Relaxed surfaces of TiScN2 (R-3m)

Miller indices refer to the conventional cell with roughly a = 3.1 Å, c = 15.1 Å. A slab's termination, or an adsorbate's site, needn't be the most stable one. Unless it was free, the lattice is the bulk crystal's, which may come from another functional.

A (10-14) slab (8 N, 4 Sc and 4 Ti atoms), relaxed in RPBE:
16
Lattice="3.0997 0 0 0 6.2321 0 0 0 21.572" pbc="T T F"
Sc 1.55 1.565 7.51
N 0 3.221 7.464
N 0 6.174 7.495
Ti 1.55 4.709 7.668
N 1.55 4.724 9.623
Ti 0 0.042 9.731
N 1.55 1.512 9.669
Sc 0 3.084 9.713
Ti 1.55 1.5 11.841
N 0 0.029 11.903
N 0 3.05 11.949
Sc 1.55 4.69 11.859
Ti 0 3.065 13.904
N 1.55 1.6 14.077
N 1.55 4.552 14.108
Sc 0 6.208 14.062

A (10-14) slab with H added as an adsorbate (1 H, 16 N, 8 Sc and 8 Ti atoms), relaxed in RPBE with the first 16 atoms held:
33
Lattice="6.1994 0 0 0 6.2321 0 0 0 21.572" pbc="T T F"
N 0 3.221 6.214
N 3.1 3.221 6.214
N 0 6.174 6.245
N 3.1 6.174 6.245
Sc 1.55 1.565 6.26
Sc 4.65 1.565 6.26
Ti 1.55 4.709 6.418
Ti 4.65 4.709 6.418
N 1.55 1.512 8.419
N 4.65 1.512 8.419
N 1.55 4.724 8.373
N 4.65 4.724 8.373
Ti 0 0.042 8.481
Ti 3.1 0.042 8.481
Sc 0 3.084 8.463
Sc 3.1 3.084 8.463
N 0.005 0.025 10.641
N 3.095 0.025 10.641
Ti 1.55 1.506 10.583
Ti 4.65 1.507 10.574
Sc 1.55 4.689 10.584
Sc 4.65 4.696 10.596
N 0.004 3.058 10.685
N 3.096 3.058 10.685
Ti 3.173 3.021 12.63
Ti 6.126 3.021 12.63
Sc 3.123 0.029 12.78
Sc 6.177 0.029 12.78
N 4.65 1.595 12.841
N 1.55 1.602 12.851
N 4.65 4.537 12.867
N 1.55 4.577 13.024
H 1.55 4.493 14.056

A (10-14) slab with H added as an adsorbate (1 H, 16 N, 8 Sc and 8 Ti atoms), relaxed in RPBE with the first 16 atoms held:
33
Lattice="6.1994 0 0 0 6.2321 0 0 0 21.572" pbc="T T F"
N 0 3.221 6.214
N 3.1 3.221 6.214
N 0 6.174 6.245
N 3.1 6.174 6.245
Sc 1.55 1.565 6.26
Sc 4.65 1.565 6.26
Ti 1.55 4.709 6.418
Ti 4.65 4.709 6.418
N 1.55 1.512 8.419
N 4.65 1.512 8.419
N 1.55 4.724 8.373
N 4.65 4.724 8.373
Ti 0 0.042 8.481
Ti 3.1 0.042 8.481
Sc 0 3.084 8.463
Sc 3.1 3.084 8.463
Ti 1.55 1.487 10.617
Ti 4.65 1.474 10.605
Sc 1.55 4.704 10.618
Sc 4.65 4.717 10.639
N 3.101 0.036 10.68
N 6.199 0.036 10.68
N 3.109 3.049 10.684
N 6.19 3.049 10.684
Ti 0.006 3.061 12.63
Ti 3.093 3.061 12.63
N 1.55 1.652 12.69
N 4.65 1.582 12.838
N 1.55 4.464 12.765
N 4.65 4.549 12.879
Sc 0.059 6.192 13.005
Sc 3.041 6.192 13.005
H 1.55 0.001 14.511

A (10-14) slab with H added as an adsorbate (1 H, 16 N, 8 Sc and 8 Ti atoms), relaxed in RPBE with the first 16 atoms held:
33
Lattice="6.1994 0 0 0 6.2321 0 0 0 21.572" pbc="T T F"
N 0 3.221 6.214
N 3.1 3.221 6.214
N 0 6.174 6.245
N 3.1 6.174 6.245
Sc 1.55 1.565 6.26
Sc 4.65 1.565 6.26
Ti 1.55 4.709 6.418
Ti 4.65 4.709 6.418
N 1.55 1.512 8.419
N 4.65 1.512 8.419
N 1.55 4.724 8.373
N 4.65 4.724 8.373
Ti 0 0.042 8.481
Ti 3.1 0.042 8.481
Sc 0 3.084 8.463
Sc 3.1 3.084 8.463
N 0 0.038 10.64
Ti 1.578 1.536 10.624
Ti 4.621 1.536 10.624
Sc 1.572 4.677 10.624
Sc 4.628 4.677 10.624
N 3.1 0.049 10.667
N 3.1 3.046 10.671
N 0 3.058 10.702
Ti 0 3.039 12.662
N 1.51 1.602 12.771
N 4.689 1.602 12.771
Sc 0 6.2 12.803
Sc 3.1 0.041 12.852
Ti 3.1 3.174 12.907
N 1.561 4.579 12.861
N 4.639 4.579 12.861
H 3.1 2.867 14.656
